Relaxed structures: P21/m HfSe3(001) on Fm-3m CaF2(110)

1 cell of HfSe3(001) on 1 of CaF2(110), with [010] along [1-10]; the film is strained by +3.1% and +0.9% in the plane and −0.9% along its normal. The learned potential PET-MAD placed the film on the substrate, for up to three pairs of terminations. DFT then relaxed up to 6 Å on each side of the interface, with the rest of the substrate held and the rest of the film rigid, and the same atoms of each slab alone.

The interface (10 Ca, 20 F, 6 Hf and 18 Se atoms), relaxed in r2SCAN+rVV10:
54
Lattice="3.8374 0 0 0 5.4269 0 0 0 60.48" pbc="T T F"
F 0.003 1.426 7.771
F 0.003 4 7.779
Ca 1.921 2.713 7.959
Ca 0.001 0 9.63
F 1.921 1.349 9.733
F 1.921 4.078 9.735
F 0.001 1.355 11.617
F 0.001 4.071 11.618
Ca 1.919 2.713 11.653
Ca 0 0 13.547
F 1.919 1.357 13.547
F 1.919 4.07 13.547
F 0 1.357 15.466
Ca 1.919 2.713 15.466
F 0 4.07 15.466
Ca 0 0 17.384
F 1.919 1.357 17.384
F 1.919 4.07 17.384
F 0 1.357 19.303
Ca 1.919 2.713 19.303
F 0 4.07 19.303
F 1.917 1.355 21.226
F 1.917 4.066 21.227
Ca 3.836 5.425 21.191
F 3.833 1.361 23.109
F 3.834 4.054 23.106
Ca 1.914 2.709 23.211
Ca 3.832 5.418 24.885
F 1.912 1.297 25.069
F 1.913 4.126 25.068
Se 3.732 2.777 27.916
Se 3.746 0.424 28.005
Hf 1.82 1.645 29.54
Se 1.819 4.344 30.521
Se 3.738 1.633 31.48
Hf 3.738 4.342 32.456
Se 1.808 0.087 34.048
Se 1.829 3.179 34.05
Se 3.741 1.704 37.276
Se 3.734 4.039 37.291
Hf 1.819 2.87 38.878
Se 1.819 0.158 39.849
Se 3.738 2.871 40.812
Hf 3.738 0.158 41.784
Se 1.808 1.329 43.376
Se 1.829 4.421 43.379
Se 3.741 2.947 46.604
Se 3.734 5.282 46.619
Hf 1.819 4.113 48.206
Se 1.818 1.401 49.181
Se 3.738 4.118 50.141
Hf 3.736 1.407 51.12
Se 1.827 0.232 52.707
Se 1.807 2.583 52.695

The strained slab of P21/m HfSe3(001) alone (6 Hf and 18 Se atoms), relaxed in r2SCAN+rVV10:
24
Lattice="3.8374 0 0 0 5.4269 0 0 0 38.4" pbc="T T F"
Se 3.738 0.434 6.817
Se 3.726 2.79 6.826
Hf 1.813 1.609 8.413
Se 1.814 4.323 9.392
Se 3.732 1.608 10.351
Hf 3.734 4.321 11.328
Se 1.804 0.066 12.92
Se 1.825 3.158 12.923
Se 3.737 1.683 16.148
Se 3.73 4.018 16.163
Hf 1.815 2.849 17.75
Se 1.815 0.137 18.721
Se 3.734 2.85 19.684
Hf 3.734 0.137 20.656
Se 1.804 1.308 22.249
Se 1.825 4.4 22.251
Se 3.737 2.926 25.477
Se 3.73 5.26 25.491
Hf 1.815 4.092 27.078
Se 1.814 1.38 28.053
Se 3.734 4.097 29.013
Hf 3.731 1.386 29.992
Se 1.822 0.211 31.579
Se 1.803 2.562 31.567
